Relaxed point defects in AlSc3O6 (Ia-3)

Each is one defect in a periodic cell, named by the atoms that it adds and removes. Nearby atoms may have rearranged, and its site needn't be the most stable one. Unless it was free, the lattice is the bulk crystal's, which may come from another functional.

One O vacancy (Al8O47Sc24, charge +1, atomic moments summing to 0.5 μB), loosely relaxed in r2SCAN:
79
Lattice="0 0 -9.6036 0 9.6036 0 9.6036 0 0" pbc="T T T"
Sc 7.207 0.368 -9.601
Sc 2.398 9.236 -9.595
Sc 4.798 2.404 -9.212
Sc 9.598 7.21 -9.237
O 1.045 3.278 -8.482
O 6.36 3.622 -8.481
O 1.566 5.984 -8.494
O 8.042 8.44 -8.478
O 8.499 1.569 -8.43
O 5.909 6.368 -8.435
O 3.694 8.026 -8.438
O 3.219 1.191 -8.345
O 5.974 1.105 -8.02
O 3.581 3.694 -8.037
O 8.416 5.928 -8.03
O 1.182 8.494 -8.026
Al 2.242 2.482 -7.348
Al 7.207 2.388 -7.205
Sc 0.344 4.843 -7.205
Sc 5.156 4.803 -7.205
Al 2.396 7.197 -7.21
Al 7.211 7.193 -7.204
Sc 4.483 9.52 -7.225
Sc 9.25 9.6 -7.201
O 1.282 1.148 -6.374
O 8.415 3.682 -6.373
O 3.625 5.932 -6.381
O 6.003 8.45 -6.379
O 5.86 3.17 -5.976
O 1.579 3.636 -5.959
O 1.117 6.38 -5.973
O 8.505 8.031 -5.971
O 8.066 1.168 -5.909
O 6.368 5.946 -5.922
O 3.246 8.449 -5.926
Sc 0.012 2.4 -5.166
Sc 4.813 7.191 -5.164
Sc 2.409 0.324 -4.77
Sc 7.199 4.418 -4.809
Sc 2.408 5.176 -4.808
Sc 7.216 9.224 -4.8
Sc 4.862 2.386 -4.37
Sc 9.597 7.194 -4.422
O 6.411 1.167 -3.659
O 3.245 3.606 -3.712
O 8.024 5.963 -3.698
O 1.586 8.427 -3.686
O 1.121 1.559 -3.624
O 8.496 3.225 -3.635
O 3.687 6.372 -3.631
O 5.929 8.023 -3.629
O 3.641 1.096 -3.274
O 5.977 3.666 -3.222
O 1.175 5.914 -3.231
O 8.44 8.479 -3.223
Al 2.394 2.405 -2.408
Al 7.217 2.387 -2.389
Sc 4.424 4.802 -2.406
Sc 9.224 4.804 -2.404
Al 2.403 7.2 -2.399
Al 7.208 7.195 -2.401
Sc 0.372 9.596 -2.393
Sc 5.19 9.586 -2.398
O 8.431 1.104 -1.574
O 1.17 3.681 -1.6
O 5.97 5.907 -1.581
O 3.631 8.498 -1.569
O 5.906 1.565 -1.158
O 3.681 3.223 -1.174
O 8.488 6.372 -1.173
O 1.124 8.038 -1.165
O 1.594 1.177 -1.1
O 8.017 3.623 -1.122
O 3.226 5.98 -1.129
O 6.384 8.422 -1.112
Sc 9.578 2.404 -0.406
Sc 4.81 7.196 -0.387
Sc 2.382 4.457 -0.039
Sc 7.196 5.17 -0.002

One Sc vacancy (Al8O48Sc23, charge -3), loosely relaxed in r2SCAN:
79
Lattice="0 0 -9.6036 0 9.6036 0 9.6036 0 0" pbc="T T T"
Sc 7.173 0.387 -9.551
Sc 2.421 4.416 -9.602
Sc 7.194 5.181 -9.598
Sc 2.47 9.23 -9.47
Sc 0.013 7.208 -9.234
Sc 4.765 2.283 -9.115
O 3.112 1.253 -8.51
O 6.394 3.663 -8.48
O 1.52 5.944 -8.505
O 3.547 7.785 -8.525
O 8.041 8.421 -8.493
O 8.554 1.566 -8.443
O 1.104 3.254 -8.437
O 5.928 6.374 -8.437
O 6.08 1.168 -8.058
O 3.636 3.721 -8.04
O 8.422 5.927 -8.027
O 1.137 8.484 -8.011
Sc 9.22 -0.001 -7.205
Al 2.411 2.385 -7.204
Al 7.19 2.386 -7.211
Sc 0.361 4.802 -7.204
Sc 5.191 4.801 -7.203
Al 2.41 7.219 -7.206
Al 7.19 7.217 -7.198
O 1.137 1.118 -6.395
O 8.422 3.677 -6.382
O 3.637 5.882 -6.367
O 6.079 8.434 -6.351
O 5.928 3.227 -5.972
O 1.104 6.351 -5.972
O 8.553 8.037 -5.965
O 8.042 1.181 -5.914
O 3.547 1.817 -5.885
O 1.521 3.659 -5.905
O 6.395 5.94 -5.93
O 3.114 8.35 -5.9
Sc 4.765 7.32 -5.293
Sc 0.013 2.397 -5.175
Sc 2.472 0.373 -4.938
Sc 7.171 9.216 -4.857
Sc 7.194 4.422 -4.811
Sc 2.421 5.187 -4.807
Sc 4.78 2.385 -4.459
Sc 0.025 7.223 -4.417
O 6.393 1.172 -3.688
O 1.14 1.567 -3.654
O 3.22 3.645 -3.663
O 8.036 5.972 -3.687
O 1.581 8.439 -3.668
O 8.494 3.232 -3.626
O 3.7 6.387 -3.637
O 5.902 8.031 -3.636
O 3.65 1.099 -3.235
O 5.981 3.683 -3.227
O 1.177 5.922 -3.221
O 8.435 8.479 -3.22
Sc 0.41 0 -2.402
Sc 5.194 -0.001 -2.402
Al 2.423 2.378 -2.41
Al 7.193 2.384 -2.396
Sc 4.43 4.801 -2.403
Sc 9.233 4.802 -2.402
Al 2.423 7.225 -2.395
Al 7.193 7.219 -2.408
O 8.435 1.124 -1.585
O 1.178 3.681 -1.585
O 5.981 5.919 -1.578
O 3.65 8.504 -1.567
O 5.902 1.571 -1.167
O 3.7 3.217 -1.168
O 8.495 6.372 -1.178
O 1.14 8.035 -1.152
O 1.582 1.164 -1.138
O 8.037 3.631 -1.117
O 3.22 5.958 -1.142
O 6.394 8.431 -1.116
Sc 0.025 2.379 -0.388
Sc 4.78 7.217 -0.346

One Sc vacancy (Al8O48Sc23, charge -2, atomic moments summing to 0.9 μB), loosely relaxed in r2SCAN:
79
Lattice="0 0 -9.6036 0 9.6036 0 9.6036 0 0" pbc="T T T"
Sc 7.19 0.368 -9.578
Sc 2.464 9.219 -9.481
Sc 0.013 7.202 -9.243
Sc 4.75 2.295 -9.131
O 3.115 1.247 -8.499
O 6.383 3.629 -8.481
O 1.519 5.942 -8.509
O 3.549 7.786 -8.512
O 8.037 8.419 -8.498
O 8.532 1.566 -8.44
O 1.106 3.245 -8.431
O 5.928 6.364 -8.44
O 6.074 1.153 -8.027
O 3.634 3.721 -8.045
O 8.421 5.919 -8.035
O 1.135 8.479 -8.016
Al 2.398 2.397 -7.2
Al 7.204 2.396 -7.185
Sc 0.361 4.802 -7.205
Sc 5.181 4.8 -7.204
Al 2.397 7.202 -7.214
Al 7.204 7.205 -7.224
Sc 9.224 9.602 -7.205
O 1.134 1.122 -6.39
O 8.421 3.684 -6.374
O 3.635 5.884 -6.363
O 6.071 8.446 -6.378
O 5.929 3.238 -5.968
O 1.109 6.362 -5.978
O 8.528 8.035 -5.968
O 8.039 1.183 -5.909
O 3.549 1.817 -5.895
O 1.521 3.66 -5.902
O 6.386 5.97 -5.93
O 3.119 8.358 -5.911
Sc 4.759 7.302 -5.274
Sc 0.012 2.403 -5.168
Sc 2.463 0.396 -4.925
Sc 7.196 4.434 -4.8
Sc 2.416 5.183 -4.801
Sc 7.19 9.236 -4.828
Sc 4.785 2.395 -4.452
Sc 0.023 7.219 -4.422
O 6.396 1.176 -3.675
O 3.222 3.643 -3.662
O 8.038 5.979 -3.69
O 5.908 8.037 -3.65
O 1.595 8.439 -3.686
O 1.143 1.57 -3.647
O 8.492 3.234 -3.625
O 3.702 6.391 -3.641
O 3.651 1.103 -3.24
O 5.981 3.685 -3.224
O 1.177 5.923 -3.224
O 8.441 8.488 -3.225
Sc 0.419 0.001 -2.403
Sc 5.186 0 -2.401
Al 2.424 2.383 -2.404
Al 7.198 2.39 -2.392
Sc 4.43 4.801 -2.402
Sc 9.237 4.801 -2.402
Al 2.424 7.221 -2.401
Al 7.198 7.214 -2.411
O 8.439 1.114 -1.581
O 1.178 3.68 -1.583
O 5.98 5.918 -1.579
O 3.651 8.501 -1.562
O 5.907 1.566 -1.152
O 3.703 3.214 -1.164
O 8.492 6.368 -1.18
O 1.142 8.034 -1.161
O 1.59 1.164 -1.128
O 8.04 3.623 -1.113
O 3.221 5.961 -1.142
O 6.397 8.426 -1.128
Sc 0.026 2.381 -0.383
Sc 4.784 7.209 -0.352
Sc 2.415 4.42 -0.004
Sc 7.196 5.168 -0.005

One interstitial O atom (Al8O49Sc24, charge -1, atomic moments summing to 0.9 μB), loosely relaxed in r2SCAN:
81
Lattice="0 0 -9.6036 0 9.6036 0 9.6036 0 0" pbc="T T T"
O 9.574 0 -9.576
Sc 7.282 0.361 -9.591
Sc 2.379 4.421 -9.584
Sc 7.168 5.181 -9.566
Sc 2.264 9.24 -9.558
Sc 4.774 2.376 -9.206
Sc 9.524 7.279 -9.214
O 3.162 1.159 -8.456
O 6.292 3.654 -8.472
O 1.534 5.948 -8.472
O 8.333 1.776 -8.379
O 1.097 3.207 -8.411
O 5.852 6.365 -8.388
O 3.613 8.028 -8.411
O 7.83 8.396 -8.338
O 5.911 1.103 -8.004
O 3.591 3.671 -7.999
O 8.392 5.93 -8
O 1.124 8.397 -7.883
Sc 9.169 0.061 -7.283
Al 2.365 2.391 -7.18
Al 7.126 2.432 -7.176
Sc 0.336 4.802 -7.194
Sc 5.122 4.807 -7.183
Al 2.362 7.166 -7.171
Sc 4.379 9.592 -7.185
Al 7.145 7.202 -7.126
O 1.121 1.118 -6.383
O 8.39 3.726 -6.322
O 3.587 5.917 -6.348
O 5.917 8.501 -6.3
O 3.644 1.574 -5.955
O 5.88 3.242 -5.95
O 7.986 1.181 -5.911
O 1.543 3.62 -5.899
O 6.332 5.982 -5.874
O 1.076 6.348 -5.94
O 8.465 8.04 -5.911
O 3.191 8.42 -5.878
Sc 9.562 2.392 -5.155
Sc 4.761 7.218 -5.129
Sc 2.349 0.367 -4.778
Sc 7.183 4.446 -4.768
Sc 2.364 5.156 -4.778
Sc 7.196 9.235 -4.767
Sc 4.786 2.384 -4.417
Sc 9.587 7.21 -4.39
O 6.357 1.183 -3.668
O 3.217 3.621 -3.671
O 1.081 1.561 -3.635
O 8.472 3.254 -3.605
O 8.003 5.981 -3.644
O 3.666 6.359 -3.596
O 5.9 8.029 -3.59
O 1.559 8.422 -3.632
O 3.628 1.101 -3.248
O 5.959 3.685 -3.2
O 1.155 5.876 -3.226
O 8.423 8.484 -3.162
Sc 5.166 0.011 -2.36
Al 2.402 2.4 -2.421
Al 7.185 2.436 -2.375
Sc 4.425 4.795 -2.364
Sc 9.211 4.8 -2.351
Al 2.42 7.17 -2.369
Al 7.18 7.211 -2.365
Sc 0.377 9.54 -2.263
O 8.422 1.205 -1.663
O 1.155 3.671 -1.549
O 5.955 5.932 -1.549
O 3.635 8.498 -1.545
O 1.719 1.205 -1.209
O 3.697 3.237 -1.158
O 1.214 7.825 -1.165
O 5.932 1.575 -1.135
O 8.016 3.654 -1.073
O 3.257 5.948 -1.075
O 8.449 6.397 -1.134
O 6.381 8.443 -1.087
Sc 0.023 2.323 -0.331
Sc 4.772 7.225 -0.34

One interstitial Sc atom (Al8O48Sc25, charge +2, atomic moments summing to 0.7 μB), loosely relaxed in r2SCAN:
81
Lattice="0 0 -9.6036 0 9.6036 0 9.6036 0 0" pbc="T T T"
Sc 4.848 2.392 -9.286
Sc 9.593 7.23 -9.245
O 3.4 1.005 -8.706
O 0.905 3.396 -8.599
O 8.709 1.435 -8.493
O 6.428 3.62 -8.482
O 1.57 6.044 -8.478
O 7.946 8.373 -8.472
O 5.918 6.359 -8.446
O 3.674 7.932 -8.448
Sc 1.349 1.345 -8.259
O 1.116 8.702 -8.162
O 3.661 3.735 -8.053
O 6.047 1.128 -8.035
O 8.421 5.924 -8.03
Sc 4.464 9.554 -7.258
Al 7.155 2.415 -7.153
Sc 0.32 4.845 -7.214
Sc 5.233 4.834 -7.215
Al 2.449 7.156 -7.191
Al 7.156 7.159 -7.203
Sc 9.022 9.427 -7.091
Al 2.82 2.82 -6.786
O 8.428 3.649 -6.376
O 3.637 5.876 -6.363
O 5.956 8.47 -6.385
O 1.007 0.901 -6.208
O 5.877 3.242 -5.968
O 1.123 6.424 -5.985
O 3.231 8.428 -5.955
O 7.935 1.157 -5.933
O 3.736 1.552 -5.947
O 1.554 3.658 -5.869
O 6.369 5.968 -5.92
O 8.391 7.924 -5.927
Sc 4.8 7.193 -5.175
Sc 9.555 2.347 -5.142
Sc 2.392 0.319 -4.759
Sc 7.194 4.431 -4.805
Sc 2.391 5.232 -4.772
Sc 7.154 9.203 -4.76
Sc 4.835 2.39 -4.374
Sc 9.598 7.216 -4.419
O 6.359 1.159 -3.688
O 3.244 3.637 -3.73
O 8.016 5.982 -3.698
O 1.574 8.42 -3.682
O 1.129 1.57 -3.559
O 8.472 3.221 -3.65
O 3.686 6.368 -3.637
O 5.907 8.015 -3.624
O 3.621 1.124 -3.18
O 5.969 3.684 -3.237
O 1.16 5.918 -3.246
O 8.43 8.493 -3.219
Al 2.417 2.451 -2.451
Sc 9.205 4.844 -2.451
Al 7.16 2.401 -2.45
Sc 4.432 4.8 -2.412
Al 2.402 7.155 -2.446
Al 7.202 7.202 -2.403
Sc 0.361 9.592 -2.374
Sc 5.186 9.597 -2.389
O 8.373 1.133 -1.66
O 1.159 3.672 -1.672
O 3.678 8.391 -1.683
O 5.983 5.906 -1.59
O 5.924 1.573 -1.185
O 3.652 3.23 -1.178
O 7.924 3.677 -1.213
O 8.494 6.386 -1.175
O 1.133 7.945 -1.232
O 3.222 5.955 -1.134
O 6.387 8.429 -1.113
O 1.441 1.111 -0.898
Sc 9.429 2.513 -0.584
Sc 4.846 7.153 -0.402
Sc 2.515 9.02 -0.177
Sc 2.349 4.462 -0.051
Sc 7.232 0.359 -0.013
Sc 7.217 5.185 -0.008

One interstitial Al atom (Al9O48Sc24, charge +3), loosely relaxed in r2SCAN:
81
Lattice="0 0 -9.6036 0 9.6036 0 9.6036 0 0" pbc="T T T"
Sc 7.209 5.194 -9.599
Sc 4.835 2.404 -9.249
Sc 9.589 7.238 -9.249
O 8.866 1.327 -8.569
O 3.091 1.151 -8.451
O 1.155 3.089 -8.453
O 6.419 3.603 -8.474
O 1.573 6.02 -8.48
Al 1.19 1.186 -8.422
O 5.908 6.355 -8.427
O 3.659 7.986 -8.433
O 7.929 8.372 -8.435
O 1.055 8.851 -8.269
O 6.024 1.126 -8.031
O 3.66 3.704 -8.022
O 8.446 5.909 -8.037
Sc 0.355 4.833 -7.2
Sc 5.205 4.817 -7.2
Al 2.509 7.104 -7.166
Al 7.151 7.16 -7.189
Sc 4.424 9.579 -7.201
Al 7.095 2.443 -7.09
Sc 9.037 9.427 -7.086
Al 2.602 2.603 -7.003
O 1.152 1.152 -6.516
O 8.427 3.663 -6.4
O 3.656 5.89 -6.357
O 5.94 8.497 -6.357
O 7.983 1.174 -5.956
O 1.129 6.416 -6.002
O 3.704 1.582 -5.946
O 5.885 3.251 -5.945
O 1.581 3.657 -5.9
O 6.368 5.977 -5.911
O 8.405 7.935 -5.912
O 3.205 8.43 -5.943
Sc 9.577 2.403 -5.183
Sc 4.814 7.202 -5.151
Sc 2.403 0.355 -4.772
Sc 7.202 4.455 -4.789
Sc 2.406 5.204 -4.789
Sc 7.163 9.218 -4.753
Sc 4.812 2.404 -4.396
Sc 0.006 7.206 -4.412
O 6.354 1.177 -3.701
O 8.498 3.247 -3.665
O 3.247 3.654 -3.711
O 8.026 5.991 -3.679
O 1.569 8.442 -3.698
O 1.124 1.571 -3.586
O 3.695 6.365 -3.628
O 5.926 8.025 -3.614
O 3.602 1.126 -3.186
O 5.976 3.692 -3.237
O 1.178 5.905 -3.25
O 8.444 8.498 -3.209
Al 7.159 2.415 -2.457
Al 2.438 2.502 -2.494
Sc 5.197 0.005 -2.398
Sc 4.454 4.813 -2.4
Sc 9.219 4.853 -2.441
Al 2.417 7.148 -2.446
Al 7.213 7.211 -2.395
Sc 0.356 9.586 -2.37
O 8.374 1.169 -1.679
O 3.696 8.401 -1.674
O 1.175 3.658 -1.618
O 5.994 5.924 -1.579
O 5.91 1.567 -1.16
O 3.665 3.204 -1.173
O 7.931 3.692 -1.2
O 8.5 6.398 -1.162
O 1.171 7.93 -1.233
O 3.25 5.94 -1.105
O 6.402 8.442 -1.108
O 1.349 1.053 -0.764
Sc 9.428 2.521 -0.576
Sc 4.857 7.162 -0.387
Sc 2.524 9.032 -0.182
Sc 7.241 0.354 -0.019
Sc 2.406 4.423 -0.026

O in place of one Sc atom (Al8O49Sc23, charge +1, atomic moments summing to 1.8 μB), loosely relaxed in r2SCAN:
80
Lattice="0 0 -9.6036 0 9.6036 0 9.6036 0 0" pbc="T T T"
Sc 2.377 9.26 -9.601
Sc 9.593 7.199 -9.277
Sc 4.802 2.347 -9.16
O 3.107 1.257 -8.508
O 6.374 3.63 -8.477
O 1.545 5.945 -8.515
O 8.059 8.42 -8.521
O 8.503 1.577 -8.435
O 1.114 3.229 -8.429
O 5.909 6.384 -8.447
O 3.65 7.948 -8.292
O 8.424 5.907 -8.056
O 6.071 1.142 -8.031
O 3.628 3.709 -8.033
O 1.179 8.446 -8.033
Al 7.243 7.189 -7.262
O 3.976 8.927 -7.279
Sc 9.231 0.004 -7.208
Al 2.393 2.432 -7.153
Al 7.207 2.408 -7.163
Sc 0.33 4.754 -7.214
Sc 5.163 4.789 -7.205
Al 2.234 7.044 -7.215
O 1.138 1.119 -6.378
O 8.413 3.686 -6.371
O 3.593 5.95 -6.372
O 6.098 8.436 -6.384
O 3.226 8.467 -6.114
O 5.925 3.249 -5.971
O 1.075 6.359 -5.976
O 8.485 8.025 -5.988
O 8.04 1.181 -5.915
O 3.566 1.785 -5.898
O 1.515 3.668 -5.893
O 6.365 5.979 -5.917
Sc 9.594 2.411 -5.167
Sc 4.866 7.18 -5.186
Sc 2.422 0.506 -4.836
Sc 7.199 4.431 -4.783
Sc 2.402 5.169 -4.777
Sc 7.226 9.288 -4.786
Sc 4.798 2.413 -4.456
Sc 0.013 7.221 -4.427
O 1.67 8.45 -3.756
O 6.393 1.193 -3.67
O 3.227 3.659 -3.655
O 8.048 5.992 -3.701
O 5.936 8.048 -3.655
O 1.143 1.602 -3.629
O 8.492 3.239 -3.623
O 3.713 6.408 -3.635
O 3.648 1.131 -3.213
O 5.981 3.7 -3.216
O 1.191 5.947 -3.22
O 8.467 8.509 -3.244
Sc 0.408 0.019 -2.433
Sc 5.191 0.035 -2.399
Al 2.432 2.422 -2.392
Al 7.206 2.407 -2.393
Sc 4.438 4.789 -2.389
Sc 9.25 4.804 -2.408
Al 2.431 7.219 -2.407
Al 7.236 7.214 -2.429
O 8.459 1.118 -1.587
O 1.19 3.688 -1.575
O 5.997 5.931 -1.593
O 3.664 8.527 -1.477
O 3.71 3.22 -1.151
O 8.495 6.372 -1.194
O 1.133 8.052 -1.204
O 6.423 8.43 -1.156
O 1.602 1.177 -1.108
O 5.926 1.571 -1.147
O 8.043 3.63 -1.115
O 3.266 6.005 -1.09
Sc 0.002 2.409 -0.379
Sc 4.902 7.196 -0.431
Sc 7.228 0.363 -0.014
Sc 2.421 4.414 -0.008
Sc 7.208 5.15 -0.011

O in place of one Sc atom (Al8O49Sc23, charge -1), loosely relaxed in r2SCAN:
80
Lattice="0 0 -9.6036 0 9.6036 0 9.6036 0 0" pbc="T T T"
Sc 7.201 5.166 -9.584
Sc 7.181 0.398 -9.544
Sc 2.392 9.327 -9.529
Sc 9.585 7.214 -9.253
Sc 4.778 2.301 -9.13
O 3.071 1.334 -8.593
O 6.381 3.665 -8.47
O 1.534 5.942 -8.505
O 8.04 8.42 -8.488
O 8.556 1.559 -8.442
O 1.087 3.265 -8.435
O 5.909 6.391 -8.422
O 3.592 7.888 -8.3
O 6.062 1.156 -8.059
O 3.625 3.735 -8.025
O 8.419 5.925 -8.026
O 1.154 8.447 -8.017
O 3.785 8.966 -7.282
Al 2.407 2.399 -7.205
Al 7.174 2.37 -7.206
Sc 0.323 4.755 -7.207
Sc 5.172 4.78 -7.196
Al 2.238 7.038 -7.199
Al 7.215 7.22 -7.188
Sc 9.226 9.599 -7.199
O 1.142 1.114 -6.389
O 8.403 3.664 -6.382
O 3.603 5.915 -6.347
O 6.089 8.396 -6.292
O 3.165 8.391 -6.059
O 5.92 3.222 -5.967
O 1.081 6.336 -5.956
O 8.562 8.032 -5.961
O 8.034 1.173 -5.919
O 3.553 1.778 -5.895
O 1.512 3.658 -5.897
O 6.384 5.919 -5.911
Sc 9.59 2.397 -5.184
Sc 4.902 7.201 -5.211
Sc 2.421 0.482 -4.855
Sc 7.195 4.402 -4.79
Sc 2.409 5.165 -4.771
Sc 7.187 9.227 -4.838
Sc 4.79 2.39 -4.46
Sc 0.01 7.215 -4.404
O 6.382 1.175 -3.681
O 1.136 1.586 -3.653
O 3.225 3.648 -3.658
O 8.038 5.97 -3.688
O 1.654 8.446 -3.729
O 8.494 3.225 -3.623
O 3.7 6.411 -3.617
O 5.924 8.024 -3.599
O 3.64 1.113 -3.216
O 5.974 3.69 -3.218
O 1.186 5.939 -3.199
O 8.453 8.479 -3.218
Sc 0.391 0.009 -2.42
Sc 5.195 0.022 -2.382
Al 2.426 2.408 -2.393
Al 7.194 2.387 -2.391
Sc 4.433 4.797 -2.385
Sc 9.234 4.798 -2.401
Al 2.428 7.23 -2.378
Al 7.222 7.217 -2.404
O 8.438 1.125 -1.592
O 1.184 3.685 -1.586
O 5.984 5.931 -1.564
O 3.657 8.539 -1.453
O 1.56 1.17 -1.155
O 5.909 1.577 -1.167
O 3.708 3.238 -1.169
O 8.493 6.372 -1.179
O 1.132 8.055 -1.175
O 8.033 3.635 -1.11
O 3.259 6.008 -1.074
O 6.409 8.432 -1.112
Sc 0.002 2.396 -0.388
Sc 4.884 7.215 -0.385
Sc 2.421 4.398 -0.001

O in place of one Sc atom (Al8O49Sc23, charge -3), loosely relaxed in r2SCAN:
80
Lattice="0 0 -9.6036 0 9.6036 0 9.6036 0 0" pbc="T T T"
Sc 7.16 0.389 -9.559
Sc 2.47 9.247 -9.477
Sc 9.593 7.216 -9.275
Sc 4.756 2.277 -9.125
O 3.109 1.263 -8.499
O 8.543 1.571 -8.462
O 1.101 3.253 -8.452
O 6.387 3.656 -8.497
O 1.498 5.929 -8.546
O 3.539 7.784 -8.516
O 8.039 8.417 -8.509
O 5.929 6.367 -8.449
O 6.065 1.16 -8.062
O 3.631 3.743 -8.066
O 8.414 5.922 -8.052
O 1.113 8.481 -8.091
Al 2.345 7.104 -7.336
Sc 9.243 0.005 -7.223
Al 2.389 2.414 -7.216
Al 7.182 2.374 -7.221
Sc 0.328 4.778 -7.221
Sc 5.189 4.79 -7.22
Al 7.227 7.193 -7.246
O 1.135 1.147 -6.415
O 8.405 3.669 -6.401
O 3.645 5.921 -6.399
O 6.219 8.386 -6.348
O 5.932 3.221 -5.985
O 1.064 6.296 -6.01
O 8.662 8.08 -5.959
O 8.043 1.188 -5.932
O 3.488 1.965 -5.856
O 1.484 3.682 -5.907
O 6.419 5.912 -5.949
O 2.61 8.221 -5.89
O 3.924 8.94 -5.813
Sc 4.89 7.254 -5.26
Sc 0.003 2.405 -5.189
Sc 2.443 0.458 -4.901
Sc 7.228 9.216 -4.86
Sc 7.203 4.409 -4.816
Sc 2.424 5.202 -4.833
Sc 4.772 2.405 -4.464
Sc 0.069 7.242 -4.421
O 6.394 1.168 -3.701
O 3.212 3.683 -3.662
O 8.061 5.974 -3.719
O 3.721 6.406 -3.655
O 1.135 1.599 -3.648
O 8.493 3.227 -3.636
O 5.963 8.008 -3.629
O 1.613 8.479 -3.616
O 3.646 1.153 -3.203
O 5.981 3.689 -3.234
O 1.204 5.936 -3.229
O 8.467 8.476 -3.212
Sc 0.416 0.007 -2.39
Al 2.428 2.404 -2.408
Al 7.187 2.381 -2.409
Sc 4.429 4.814 -2.413
Sc 9.239 4.806 -2.428
Al 2.434 7.24 -2.395
Al 7.214 7.22 -2.417
Sc 5.193 9.602 -2.429
O 8.426 1.129 -1.593
O 1.176 3.69 -1.598
O 5.982 5.924 -1.585
O 3.659 8.512 -1.564
O 5.895 1.569 -1.179
O 3.704 3.228 -1.174
O 8.489 6.369 -1.205
O 1.147 8.033 -1.155
O 1.575 1.177 -1.131
O 8.036 3.636 -1.137
O 3.226 5.969 -1.147
O 6.395 8.435 -1.125
Sc 0.014 2.388 -0.399
Sc 4.789 7.226 -0.349
Sc 2.419 4.409 -0.028
Sc 7.185 5.17 -0.021

O in place of one Sc atom (Al8O49Sc23, charge -5), relaxed in r2SCAN:
80
Lattice="0 0 -9.6036 0 9.6036 0 9.6036 0 0" pbc="T T T"
Sc 2.43 4.393 -9.558
Sc 7.186 5.21 -9.581
Sc 7.019 0.385 -9.484
Sc 2.632 9.251 -9.477
Sc 0.025 7.243 -9.215
Sc 4.661 2.055 -9.09
O 1.458 5.916 -8.505
O 3.465 7.63 -8.523
O 8.018 8.443 -8.459
O 2.885 1.274 -8.37
O 8.529 1.561 -8.417
O 1.051 3.283 -8.393
O 6.473 3.727 -8.413
O 5.931 6.418 -8.419
O 3.632 3.674 -7.996
O 8.412 5.962 -7.991
O 1.13 8.479 -7.963
O 6.081 1.264 -7.895
Sc 9.214 0.011 -7.189
Al 7.2 2.449 -7.169
Sc 0.327 4.814 -7.193
Sc 5.187 4.792 -7.215
Al 2.376 7.209 -7.174
Al 7.182 7.234 -7.178
Al 2.366 2.416 -7.108
O 1.108 1.105 -6.297
O 8.416 3.693 -6.324
O 3.628 5.862 -6.348
O 6.065 8.446 -6.33
O 1.104 6.342 -5.958
O 8.046 1.198 -5.862
O 5.909 3.267 -5.918
O 1.499 3.651 -5.873
O 6.393 5.949 -5.917
O 8.535 8.04 -5.947
O 3.116 8.341 -5.876
O 3.529 1.83 -5.808
Sc 4.771 7.311 -5.261
Sc 9.599 2.384 -5.116
Sc 2.472 0.359 -4.885
Sc 7.175 4.446 -4.773
Sc 2.44 5.159 -4.795
Sc 7.144 9.23 -4.809
Sc 4.793 2.388 -4.396
Sc 0.019 7.228 -4.419
O 8.044 5.979 -3.663
O 3.728 6.295 -3.659
O 1.546 8.419 -3.686
O 6.384 1.178 -3.628
O 1.14 1.566 -3.611
O 8.493 3.244 -3.585
O 3.21 3.63 -3.614
O 5.906 8.023 -3.637
O 3.647 1.106 -3.185
O 5.989 3.723 -3.215
O 1.184 5.903 -3.225
O 8.457 8.491 -3.247
Al 2.423 2.369 -2.367
Al 7.24 2.407 -2.355
Sc 9.254 4.803 -2.356
Al 2.414 7.142 -2.402
Al 7.209 7.23 -2.424
Sc 0.425 9.58 -2.356
Sc 4.431 4.796 -2.339
Sc 5.153 0.047 -2.211
O 3.627 8.309 -1.807
O 8.484 1.122 -1.574
O 1.184 3.66 -1.56
O 5.974 5.953 -1.55
O 8.532 6.358 -1.161
O 6.584 8.414 -1.195
O 1.617 1.146 -1.119
O 6.051 1.778 -1.148
O 3.684 3.169 -1.121
O 8.099 3.662 -1.069
O 3.182 5.892 -1.131
O 1.162 8.026 -1.135
Sc 0.024 2.349 -0.353
Sc 4.826 7.387 -0.318
O 4.699 0.036 -0.127
